Relaxed structures from a DFT study of one Kr atom in amorphous SiO2 with one OH group to six Si (modelled as Si36O75H6)

They can include metastable forms, forms that only their symmetry keeps from distorting, and reference structures, such as a clean host or a free molecule. Many lattices were held, and may come from another functional. Learned potentials proposed many of the starting structures, and made any amorphous part.

A cell of the film with one added Kr (6 H, 1 Kr, 75 O and 36 Si atoms), relaxed in r2SCAN+rVV10:
118
Lattice="12.0737 -0.1073 0.0112 -0.1102 12.2191 0.2477 0.0128 0.2441 11.6212" pbc="T T T"
O 8.232 5.066 0.111
O 10.668 4.113 0.182
Si 4.155 4.434 0.249
O 0.398 8.308 0.226
Si 0.025 3.503 0.283
O 5.749 4.271 0.267
O 5.271 8.57 0.545
O 11.869 1.874 0.73
O 7.675 2.562 0.725
O 2.789 9.376 0.694
Si 7.136 1.042 0.818
O 5.513 0.98 0.906
Si 7.209 4.09 0.921
O 7.86 8.313 0.853
Si 11.276 7.44 0.979
O 0.942 4.248 1.419
Si 4.179 9.266 1.502
O 10.161 0.127 1.619
O 3.567 4.141 1.728
O 3.074 0.418 1.773
O 10.352 8.477 1.788
Si 4.649 0.079 1.942
H 0.232 5.717 1.883
O 4.755 10.729 1.9
Si 11.36 1.093 2.052
O 11.868 6.452 2.121
Si 8.782 8.667 2.102
O 7.683 0.425 2.237
Si 2.154 3.943 2.491
O 7.196 4.529 2.471
O 8.475 10.202 2.479
O 0.527 0.316 2.559
O 3.921 8.394 2.835
Si 8.87 11.727 2.769
Si 2.009 0.831 2.913
O 2.003 2.447 3.046
H 0.814 7.667 3.086
O 10.866 2.141 3.181
O 8.448 7.665 3.331
O 5.133 0.476 3.428
O 1.293 8.424 3.477
O 1.981 4.993 3.673
Si 7.295 3.968 3.987
Si 2.803 8.334 4.022
O 6.184 2.813 4.16
O 8.76 3.342 4.214
O 2.414 0.18 4.316
O 9.446 11.779 4.282
Si 10.267 2.855 4.493
Si 5.599 1.41 4.657
Si 9.262 7.688 4.736
O 11.204 4.129 4.811
O 10.488 6.648 4.762
O 3.073 6.995 4.896
O 9.882 9.174 4.888
O 7.024 5.16 5.03
O 3.008 9.62 4.981
Si 2.231 5.644 5.147
Si 9.434 10.624 5.41
O 6.705 0.634 5.563
O 4.269 1.651 5.554
Si 11.283 5.532 5.611
O 5.411 10.503 5.637
Si 3.004 0.654 5.736
O 10.272 1.894 5.794
O 0.769 5.994 5.775
O 8.218 7.351 5.911
O 7.929 10.548 5.961
O 3.115 4.694 6.09
Si 3.931 10.122 6.189
Si 7.218 6.137 6.305
Si 6.587 11.332 6.361
O 1.83 1.493 6.45
O 10.429 11.001 6.617
H 2.758 4.078 6.742
O 5.788 6.742 6.741
O 3.357 11.534 6.774
H 0.674 10.149 6.975
O 10.581 5.41 7.068
O 4.156 8.926 7.252
Si 10.276 1.956 7.414
O 7.938 5.322 7.515
O 1.268 10.17 7.736
Si 5.268 7.87 7.785
Si 1.295 1.764 7.944
O 11.814 2.075 7.922
O 9.578 0.609 7.987
O 9.442 3.218 7.964
Si 9.399 4.835 8.015
O 6.484 11.28 7.997
O 6.618 8.691 8.169
Si 9.968 11.287 8.153
O 2.196 2.998 8.51
O 8.807 10.259 8.623
O 1.534 0.41 8.78
Si 7.204 10.052 8.806
O 4.529 7.112 8.997
Si 0.845 11.108 8.991
O 11.315 11.117 8.984
O 2.423 5.541 9.264
O 9.66 5.334 9.525
Si 2.232 4.013 9.767
Si 3.293 6.75 9.944
O 2.381 8.038 10.209
O 1.372 10.449 10.342
O 6.865 9.987 10.408
O 0.798 3.841 10.497
O 6.779 7.338 10.503
O 3.446 3.671 10.8
H 7.192 6.562 10.915
O 7.689 0.495 11.149
Si 9.745 5.481 11.118
Si 1.75 9.15 11.195
H 7.221 11.843 11.161
O 3.799 6.183 11.389
Si 6.689 8.671 11.398
Kr 10.016 10.729 11.357
O 10.374 6.914 11.496

A cell of the film with one added Kr (6 H, 1 Kr, 75 O and 36 Si atoms), relaxed in r2SCAN+rVV10:
118
Lattice="12.0737 -0.1073 0.0112 -0.1102 12.2191 0.2477 0.0128 0.2441 11.6212" pbc="T T T"
O 5.645 4.144 0.225
Si 4.072 4.463 0.21
Si 11.989 3.465 0.346
O 10.529 4.128 0.252
O 5.106 8.61 0.616
O 11.831 1.913 0.719
O 7.667 2.526 0.717
Si 11.201 7.582 0.698
O 2.6 9.346 0.805
Si 7.317 0.961 0.942
Si 7.115 4.031 0.876
O 5.711 0.747 1.002
O 7.696 8.39 0.971
O 10.3 8.787 1.282
O 0.795 4.332 1.49
Si 4 9.234 1.602
O 3.447 4.228 1.682
O 3.232 0.677 1.881
H 0.066 5.963 1.868
O 10.255 12.123 1.878
Si 11.434 1.038 2.02
O 11.779 6.755 1.977
Si 8.851 8.756 2.002
Si 4.712 0.049 2.065
O 4.533 10.682 2.085
O 7.959 0.526 2.391
O 7.058 4.497 2.418
O 0.68 0.391 2.526
Si 2.065 4.069 2.506
O 8.506 10.217 2.574
O 3.758 8.288 2.886
Si 9.059 11.69 2.875
Si 2.096 0.989 2.985
O 1.958 2.597 3.14
H 0.716 7.851 3.117
O 10.81 2.014 3.157
O 8.865 7.652 3.185
O 5.255 0.393 3.542
O 1.954 5.172 3.652
O 1.182 8.49 3.689
Si 7.283 3.968 3.93
O 8.806 3.468 4.066
Si 2.718 8.348 4.143
O 6.27 2.75 4.196
O 2.455 0.308 4.39
Si 10.229 2.811 4.429
O 9.655 11.677 4.389
Si 9.461 7.644 4.692
Si 5.681 1.373 4.75
O 11.265 4.005 4.777
O 10.649 6.568 4.808
O 6.98 5.154 4.968
O 10.031 9.122 5.014
O 3.065 9.662 5.016
O 2.984 7.05 5.081
Si 2.241 5.625 5.196
O 4.351 1.658 5.636
Si 11.328 5.372 5.647
Si 9.564 10.559 5.559
O 6.786 0.607 5.663
O 10.05 1.869 5.734
O 8.285 7.301 5.736
O 5.514 10.454 5.681
Si 3.067 0.682 5.834
O 0.804 5.783 5.939
O 3.193 4.583 5.962
O 8.038 10.533 6.06
Si 7.236 6.162 6.201
Si 4.011 10.136 6.217
Si 6.671 11.295 6.428
O 1.915 1.48 6.617
O 5.839 6.846 6.625
H 2.874 4.061 6.71
O 3.461 11.545 6.81
O 10.474 10.881 6.87
O 10.525 5.195 7.037
H 0.318 10.604 7.122
O 4.189 8.952 7.303
Si 10.136 1.931 7.353
O 7.9 5.362 7.455
O 11.698 2.161 7.735
O 1.065 10.765 7.718
Si 5.305 7.864 7.765
O 9.234 3.132 7.943
O 9.539 0.574 8.003
Si 1.178 1.91 7.976
Si 9.297 4.747 7.987
O 6.499 11.245 8.057
O 6.646 8.655 8.247
Kr 11.546 7.873 8.298
Si 9.932 11.259 8.382
O 1.994 3.227 8.47
O 4.556 6.989 8.89
Si 7.159 10.029 8.922
O 8.769 10.252 8.873
O 1.274 0.712 9.05
Si 0.71 11.372 9.177
O 2.288 5.716 9.312
O 11.171 11.155 9.4
O 9.576 5.223 9.502
Si 2.069 4.179 9.77
Si 3.332 6.826 9.911
O 2.605 8.234 10.145
O 1.492 10.603 10.336
O 0.656 4.005 10.537
O 6.723 10 10.496
O 6.626 7.358 10.632
O 3.296 3.759 10.757
H 7.086 6.591 11.012
Si 9.628 5.45 11.089
Si 1.769 9.226 11.106
O 3.829 6.236 11.348
H 7.387 11.768 11.292
O 7.964 0.34 11.358
O 10.249 6.908 11.384
O 0.362 8.519 11.454
Si 6.537 8.702 11.504
O 8.116 5.293 11.684

A cell of the film with one added Kr (6 H, 1 Kr, 75 O and 36 Si atoms), relaxed in r2SCAN+rVV10:
118
Lattice="11.9688 -0.2539 -0.1469 -0.2523 11.9555 0.0988 -0.1467 0.0987 11.6706" pbc="T T T"
Si 11.279 1.566 -0.056
O 4.001 5.588 0.002
O 10.898 9.95 -0.04
O 3.472 0.856 0.06
O 7.769 3.174 0.073
O 5.166 3.307 0.345
Si -0.017 4.622 0.335
Si 8.045 4.775 0.286
Si 4.967 9.155 0.349
O 0.889 1.565 0.385
O 6.611 5.481 0.556
O 4.863 10.769 0.654
Si 5.138 4.846 0.861
O 10.546 1.159 1.323
O 8.875 8.815 1.281
O 9.047 5.101 1.522
O 5.374 8.375 1.695
O 11.582 4.241 1.771
Kr 1.659 7.15 2.146
H 6.127 8.638 2.243
H 5.65 0.114 2.277
O 4.792 4.886 2.414
Si 10.166 4.54 2.527
Si 10.836 0.185 2.584
O 5.438 1 2.602
O 9.5 10.962 2.663
O 0.082 11.724 2.749
Si 9.119 9.397 2.774
O 2.871 0.379 2.928
O 9.518 3.236 3.244
H 10.33 7.622 3.543
Si 4.146 1.179 3.564
O 10.279 8.591 3.552
O 7.687 9.374 3.571
Si 1.395 11.482 3.647
O 10.573 5.591 3.718
O 3.879 2.762 3.755
Si 4.588 4.231 3.869
O 1.734 9.885 3.858
O 10.64 1.02 3.988
Si 10.114 2.458 4.535
O 6.05 4.139 4.539
O 3.613 5.256 4.647
O 1.349 0.117 5.027
O 4.39 0.496 5.033
Si 11.46 5.082 5.013
O 1.048 5.589 4.957
O 4.07 9.756 4.974
O 11.245 3.464 5.14
Si 2.548 9.232 5.128
Si 7.558 10.024 5.073
O 6.309 11.035 5.142
H 9.218 11.622 5.12
O 2.563 7.639 5.329
H 6.213 3.818 5.438
Si 2.501 6.022 5.5
O 8.907 10.792 5.503
Si 4.778 11.055 5.635
O 9.034 2.175 5.714
O 7.352 8.831 6.136
O 10.947 5.943 6.278
O 1.896 9.927 6.473
Si 0.991 11.291 6.529
O 11.438 10.582 6.598
O 2.69 5.551 7.05
Si 8.592 2.86 7.127
O 6.997 3.153 7.1
O 8.474 6.675 7.106
O 4.574 10.905 7.231
O 9.352 4.243 7.326
Si 9.786 5.776 7.392
Si 8.165 8.234 7.39
O 1.885 3.068 7.492
O 4.476 3.621 7.54
O 1.743 0.365 7.562
O 9.602 8.944 7.581
Si 2.993 4.196 7.892
Si 10.51 10.226 7.861
O 5.569 1.226 8.021
O 11.606 1.581 8.062
Si 5.758 2.812 8.099
Si 1.265 1.765 8.224
H 2.293 9.171 8.23
O 9.62 11.507 8.267
O 8.987 1.937 8.396
Si 5.115 11.647 8.55
O 7.293 8.425 8.735
Si 10.25 0.996 8.762
O 10.404 6.155 8.828
O 6.504 10.945 8.991
O 2.74 9.136 9.087
O 11.518 9.924 9.086
O 2.937 4.462 9.481
O 6.104 3.23 9.616
O 1.846 1.767 9.722
Si 6.979 9.618 9.784
O 4.129 11.607 9.834
O 2.079 6.791 10.169
O 10.519 0.852 10.355
Si 9.962 6.325 10.366
Si 2.283 8.369 10.423
O 8.611 5.465 10.631
O 8.308 10.048 10.603
O 9.671 7.858 10.706
Si 2.567 5.385 10.753
O 5.877 9.061 10.808
Si 0.052 10.196 10.763
O 0.848 8.833 11.022
O 1.09 11.396 10.988
Si 1.837 0.951 11.113
O 5.978 1.126 11.244
Si 6.201 2.721 11.157
O 10.99 3.224 11.194
Si 4.659 0.17 11.256
O 11.181 5.834 11.293
O 3.4 8.682 11.541
Si 9.361 9.219 11.496
O 1.408 4.668 11.651

A cell of the film with one added Kr (6 H, 1 Kr, 75 O and 36 Si atoms), relaxed in r2SCAN+rVV10:
118
Lattice="11.9688 -0.2539 -0.1469 -0.2523 11.9555 0.0988 -0.1467 0.0987 11.6706" pbc="T T T"
Si 11.273 1.597 -0.06
O 3.472 0.878 0.039
O 7.75 3.197 0.027
O 10.923 9.97 -0.035
O 5.151 3.29 0.339
Si 8.005 4.797 0.276
Si 5.01 9.165 0.337
O 0.889 1.602 0.358
Si -0.059 4.674 0.368
O 6.564 5.484 0.548
O 4.844 10.775 0.647
Si 5.098 4.831 0.845
O 10.56 1.159 1.321
O 8.933 8.783 1.301
O 8.996 5.102 1.525
O 5.477 8.405 1.672
O 11.554 4.311 1.808
H 6.215 8.695 2.227
H 5.671 0.087 2.254
O 4.739 4.872 2.394
Si 10.113 4.558 2.537
Si 10.861 0.186 2.579
O 5.476 0.967 2.607
O 9.541 10.948 2.662
O 0.112 11.735 2.736
Si 9.159 9.385 2.789
O 2.911 0.338 2.906
O 9.499 3.222 3.223
Si 4.176 1.141 3.558
H 10.33 7.609 3.588
O 10.301 8.58 3.592
O 7.72 9.378 3.572
Si 1.425 11.456 3.623
O 3.897 2.72 3.744
Si 4.559 4.209 3.85
O 10.471 5.601 3.75
O 1.754 9.855 3.822
O 10.647 1.019 3.983
Si 10.101 2.457 4.519
O 6.025 4.169 4.521
O 3.546 5.196 4.627
O 0.981 5.647 4.875
O 1.388 0.089 5.006
O 4.406 0.462 5.032
Si 11.411 5.092 5.007
O 4.091 9.73 4.964
O 11.228 3.469 5.123
Si 2.567 9.207 5.095
Si 7.595 10.025 5.076
O 6.33 11.014 5.145
H 9.259 11.624 5.097
O 2.577 7.613 5.274
H 6.197 3.826 5.409
Si 2.445 6.003 5.451
O 8.932 10.812 5.506
Si 4.799 11.023 5.636
O 9.009 2.19 5.689
O 7.414 8.827 6.14
O 10.922 5.912 6.306
O 1.919 9.897 6.446
Si 1.04 11.276 6.514
O 11.483 10.609 6.619
O 2.582 5.522 7.003
Si 8.563 2.837 7.118
O 6.965 3.139 7.091
O 8.464 6.671 7.173
O 4.612 10.863 7.236
O 1.832 3.044 7.449
O 9.318 4.218 7.372
Si 9.769 5.75 7.43
Si 8.245 8.258 7.393
O 1.804 0.35 7.544
O 4.413 3.619 7.524
O 9.726 8.886 7.506
Si 2.919 4.185 7.862
Si 10.585 10.18 7.878
O 5.491 1.235 7.983
O 11.599 1.498 8.027
Si 5.704 2.816 8.073
Si 1.259 1.73 8.196
O 8.969 1.858 8.342
H 2.296 9.138 8.276
O 9.648 11.413 8.338
Si 5.111 11.66 8.543
Kr 5.233 6.585 8.574
Si 10.242 0.946 8.751
O 7.449 8.581 8.752
O 10.409 6.127 8.858
O 6.536 11.047 9.011
O 2.72 9.175 9.144
O 11.586 9.845 9.1
O 2.819 4.452 9.452
O 6.055 3.225 9.592
O 1.838 1.769 9.694
Si 7.034 9.729 9.804
O 4.125 11.601 9.826
O 2.057 6.809 10.16
O 10.508 0.895 10.349
Si 9.935 6.368 10.378
Si 2.303 8.369 10.473
O 8.569 5.533 10.641
Si 2.515 5.388 10.734
O 9.658 7.92 10.658
O 8.311 10.149 10.706
O 5.897 9.123 10.765
Si 0.089 10.186 10.79
O 1.093 11.418 10.98
Si 1.835 0.974 11.095
Si 6.182 2.722 11.133
O 0.901 8.851 11.138
Si 4.651 0.175 11.243
O 5.976 1.125 11.228
O 10.958 3.265 11.235
O 11.131 5.889 11.342
Si 9.379 9.253 11.514
O 3.821 5.653 11.637
O 3.46 8.622 11.565
O 1.363 4.727 11.681

A cell of the film with one added Kr (6 H, 1 Kr, 75 O and 36 Si atoms), relaxed in r2SCAN+rVV10:
118
Lattice="11.9688 -0.2539 -0.1469 -0.2523 11.9555 0.0988 -0.1467 0.0987 11.6706" pbc="T T T"
Si 11.327 1.641 -0.071
O 10.837 9.975 -0.032
O 3.486 0.869 0.069
O 7.788 3.177 0.091
O 5.173 3.321 0.281
Si 0.005 4.712 0.322
Si 8.061 4.781 0.282
O 0.938 1.644 0.353
Si 4.952 9.172 0.358
O 6.627 5.48 0.574
O 4.886 10.788 0.652
Si 5.145 4.846 0.833
O 10.605 1.229 1.31
O 8.774 8.933 1.294
O 9.086 5.133 1.488
O 5.382 8.401 1.701
O 11.632 4.359 1.765
H 5.653 0.101 2.28
H 6.086 8.729 2.279
O 4.765 4.836 2.38
Si 10.203 4.61 2.513
Si 10.855 0.239 2.566
O 5.38 0.987 2.553
O 9.441 11.094 2.648
O 0.045 11.665 2.707
O 2.848 0.229 2.849
Si 9.023 9.541 2.777
O 9.576 3.292 3.224
Si 4.052 1.136 3.471
O 3.655 2.704 3.548
H 10.213 7.751 3.55
O 10.156 8.718 3.578
O 7.593 9.593 3.576
Si 1.361 11.368 3.587
O 10.578 5.664 3.71
Si 4.48 4.095 3.783
O 1.705 9.771 3.804
Kr 7.306 6.466 3.916
O 10.731 1.092 3.967
Si 10.182 2.521 4.515
O 5.903 3.753 4.454
O 3.603 5.152 4.631
O 1.059 5.7 4.908
O 4.058 9.839 4.926
O 1.335 0.016 4.966
O 4.305 0.566 4.988
Si 11.478 5.168 4.996
O 11.291 3.546 5.13
Si 2.576 9.203 5.08
Si 7.516 10.176 5.108
O 6.267 11.179 5.238
H 9.179 11.763 5.165
O 2.718 7.614 5.268
H 6.076 3.607 5.393
Si 2.539 6.011 5.46
O 8.882 10.92 5.527
Si 4.708 11.147 5.632
O 9.098 2.222 5.688
O 7.34 8.946 6.137
O 10.965 6.013 6.273
O 1.885 9.857 6.428
Si 0.996 11.235 6.492
O 11.445 10.555 6.619
O 2.696 5.544 7.016
O 8.468 6.751 7.036
Si 8.627 2.906 7.093
O 7.022 3.136 7.064
O 4.45 10.979 7.219
O 9.333 4.321 7.277
Si 9.772 5.852 7.358
Si 8.14 8.296 7.373
O 1.774 0.341 7.488
O 1.957 3.04 7.469
O 4.525 3.67 7.557
O 9.568 9.001 7.617
Si 3.02 4.205 7.879
Si 10.514 10.254 7.893
O 5.557 1.248 8.022
O 11.665 1.59 8.028
Si 5.797 2.827 8.089
Si 1.322 1.733 8.182
H 2.287 9.175 8.265
O 9.649 11.556 8.281
O 9.056 2.008 8.368
Si 5.064 11.67 8.536
Si 10.302 1.049 8.745
O 7.252 8.417 8.716
O 10.351 6.245 8.808
O 6.442 10.921 8.931
O 2.673 9.245 9.149
O 11.512 9.939 9.122
O 2.918 4.493 9.463
O 6.188 3.238 9.595
O 1.898 1.701 9.681
Si 6.925 9.616 9.756
O 4.115 11.635 9.844
O 2.108 6.849 10.139
O 10.567 0.928 10.341
Si 9.929 6.367 10.357
Si 2.252 8.42 10.466
O 8.607 5.458 10.61
O 8.251 10.072 10.57
Si 2.589 5.442 10.729
O 9.587 7.873 10.765
O 5.826 9.057 10.786
Si 0.019 10.21 10.809
Si 1.857 0.955 11.109
Si 6.235 2.728 11.138
O 0.81 8.841 11.087
O 1.059 11.406 11.06
O 6 1.135 11.228
O 11.024 3.3 11.197
O 11.184 5.9 11.249
Si 4.674 0.191 11.261
Si 9.288 9.265 11.505
O 3.892 5.724 11.636
O 3.362 8.717 11.596
O 1.433 4.772 11.663

A cell of the film with one added Kr (6 H, 1 Kr, 75 O and 36 Si atoms), relaxed in r2SCAN+rVV10:
118
Lattice="11.9688 -0.2539 -0.1469 -0.2523 11.9555 0.0988 -0.1467 0.0987 11.6706" pbc="T T T"
O 3.387 0.846 0.006
Si 11.191 1.54 -0.031
O 7.648 3.173 0.046
O 3.898 5.579 0.024
O 5.051 3.301 0.238
O 0.815 1.577 0.325
Si 7.942 4.758 0.348
Si 4.919 9.127 0.294
Si -0.096 4.613 0.382
O 4.716 10.728 0.542
O 6.502 5.458 0.67
Si 5.013 4.788 0.868
O 9.101 8.715 1.347
O 10.538 1.03 1.359
O 8.956 5.015 1.59
H 6.125 7.783 1.649
Kr 7.495 11.725 1.554
O 5.508 8.523 1.666
O 11.555 4.285 1.832
O 4.626 4.747 2.407
Si 11.005 0.124 2.621
Si 10.111 4.48 2.57
H 6.134 0.7 2.733
O 0.322 11.905 2.669
O 5.528 1.447 2.812
Si 9.396 9.198 2.87
O 9.946 10.713 2.861
O 3.075 0.417 2.997
O 9.536 3.121 3.234
H 10.416 7.312 3.635
O 10.495 8.281 3.601
Si 1.547 11.554 3.641
Si 4.221 1.299 3.747
O 7.977 9.25 3.657
O 10.467 5.5 3.804
O 1.77 9.941 3.841
Si 4.513 4.276 3.942
O 10.714 0.95 4.015
O 3.766 2.824 4.063
Si 10.133 2.374 4.543
O 6.012 4.259 4.532
O 3.592 5.4 4.641
O 0.997 5.58 4.935
O 1.417 0.175 5.011
O 4.064 9.723 4.987
O 6.338 10.925 4.955
O 4.513 0.481 5.128
Si 11.427 5.013 5.059
Si 2.526 9.268 5.135
Si 7.642 9.979 5.064
H 9.398 11.476 5.09
O 11.246 3.391 5.166
O 2.435 7.682 5.336
H 6.229 3.898 5.405
Si 2.429 6.071 5.499
O 8.87 10.866 5.62
Si 4.865 10.981 5.605
O 9.01 2.116 5.682
O 7.341 8.846 6.176
O 10.934 5.848 6.347
O 1.894 9.989 6.477
O 11.423 10.654 6.544
Si 0.99 11.351 6.507
O 6.925 3.104 7.013
O 2.634 5.58 7.042
Si 8.52 2.791 7.08
O 8.455 6.651 7.12
O 4.752 10.8 7.207
O 9.261 4.179 7.317
Si 9.729 5.702 7.42
Si 8.188 8.224 7.39
O 1.768 3.133 7.467
O 4.386 3.595 7.503
O 9.653 8.896 7.499
O 1.698 0.428 7.555
Si 10.538 10.188 7.811
Si 2.921 4.216 7.874
O 5.522 1.202 7.985
Si 5.688 2.791 8.03
O 11.523 1.577 8.078
Si 1.184 1.817 8.207
O 8.886 1.838 8.337
H 2.238 9.164 8.287
O 9.641 11.416 8.35
Si 5.132 11.622 8.534
Si 10.174 0.956 8.767
O 7.362 8.457 8.754
O 10.316 6.031 8.879
O 11.584 9.801 8.984
O 2.713 9.081 9.125
O 6.516 10.986 9.089
O 6.066 3.245 9.532
O 2.888 4.481 9.467
O 1.798 1.861 9.691
O 4.048 11.585 9.739
Si 6.958 9.607 9.814
O 1.947 6.767 10.194
O 10.385 0.886 10.371
Si 9.887 6.309 10.403
Si 2.23 8.331 10.463
O 9.684 7.876 10.645
O 8.496 5.533 10.729
O 5.776 8.995 10.713
Si 0.04 10.197 10.681
Si 2.475 5.367 10.754
O 8.214 9.991 10.755
O 1.02 11.452 10.826
Si 1.764 0.988 11.044
O 5.842 1.135 11.129
Si 6.1 2.724 11.07
O 0.837 8.873 11.09
Si 4.548 0.143 11.169
O 10.857 3.216 11.31
O 11.091 5.823 11.35
Si 9.387 9.196 11.513
O 10.726 10.111 11.516
O 1.317 4.638 11.649
O 3.361 8.56 11.584
